Relaxed structures from a DFT study of the reaction H* + H* → H2(g) (recombinative desorption) at two bonded surface atoms (Ga-H and As-H) on otherwise clean GaAs(111)A-2×2

They can include metastable forms and reference structures, such as a clean host or a free molecule. Learned potentials proposed many of the starting structures, and made any amorphous part.

A slab (As48Ga45H11), relaxed in r2SCAN+rVV10 with the first 33 atoms held:
104
Lattice="13.834 0 0 6.917 11.9806 0 0 0 27.5" pbc="T T F"
H 6.917 0 6
H 3.458 1.997 6
H 10.375 1.997 6
H 13.834 3.994 6
H 3.459 5.99 6
H 10.376 5.99 6
H 6.917 7.987 6
H 10.376 9.984 6
H 17.293 9.984 6
As 0 0 7.53
As 6.917 0 7.53
As 3.458 1.997 7.53
As 10.375 1.997 7.53
As 6.917 3.994 7.53
As 13.834 3.994 7.53
As 3.459 5.99 7.53
As 10.376 5.99 7.53
As 6.917 7.987 7.53
As 13.834 7.987 7.53
As 10.376 9.984 7.53
As 17.293 9.984 7.53
Ga 2.306 0 8.345
Ga 9.223 0 8.345
Ga 5.764 1.997 8.345
Ga 12.681 1.997 8.345
Ga 2.306 3.994 8.345
Ga 9.223 3.994 8.345
Ga 5.764 5.99 8.345
Ga 12.681 5.99 8.345
Ga 9.223 7.987 8.345
Ga 16.14 7.987 8.345
Ga 5.764 9.984 8.345
Ga 12.681 9.984 8.345
As 9.221 0 10.766
As 5.73 1.951 10.792
As 12.654 2.044 10.794
As 2.306 3.994 10.767
As 9.277 3.995 10.795
As 5.74 6.034 10.796
As 12.656 5.951 10.79
As 9.223 7.986 10.768
As 16.194 7.988 10.795
As 5.739 9.932 10.792
As 12.652 10.029 10.795
As 9.276 11.979 10.795
Ga 1.144 1.979 11.561
Ga 8.053 2.015 11.553
Ga 4.63 3.995 11.573
Ga 8.063 5.974 11.573
Ga 14.977 6.007 11.562
Ga 11.545 7.988 11.576
Ga 8.061 9.998 11.567
Ga 14.975 9.967 11.564
Ga 18.467 11.975 11.554
Ga 11.535 4.003 11.713
Ga 4.613 7.984 11.721
Ga 11.528 11.979 11.722
As 1.164 2.01 14.016
As 8.052 1.986 14.004
As 4.609 3.992 14.025
As 8.088 6.002 14.027
As 14.995 5.982 14.015
As 11.5 7.965 14.027
As 8.079 9.964 14.023
As 14.986 9.996 14.018
As 18.435 11.966 14.009
As 11.538 4.013 14.128
As 4.613 7.981 14.139
As 11.524 11.977 14.139
Ga 10.358 1.988 14.795
Ga 6.932 4.005 14.825
Ga 13.821 7.986 14.794
Ga 6.923 11.979 14.788
Ga 6.934 0 14.928
Ga 3.451 2.018 14.925
Ga 13.866 3.996 14.919
Ga 3.446 5.964 14.926
Ga 6.943 7.978 14.932
Ga 10.37 9.952 14.927
Ga 17.274 9.994 14.913
Ga 10.354 5.992 14.989
As 10.4 2.154 17.247
As 6.899 4 17.293
As 13.818 7.983 17.293
As 6.947 11.923 17.3
As 7.177 0.029 17.414
As 3.285 2.258 17.41
As 14.183 4.046 17.405
As 17.135 5.755 17.413
As 10.222 6.242 17.429
As 7.209 7.968 17.422
Ga 16.286 7.988 17.441
As 10.237 9.724 17.416
Ga 5.66 9.785 17.448
Ga 12.598 10.136 17.445
As 17.145 10.223 17.402
Ga 9.441 11.975 17.44
Ga 5.65 1.881 17.466
Ga 12.791 2.117 17.474
Ga 12.56 5.826 17.473
Ga 5.664 6.126 17.457
H 9.951 0.82 17.789
Ga 9.234 4.14 18.179
H 9.167 3.945 19.723
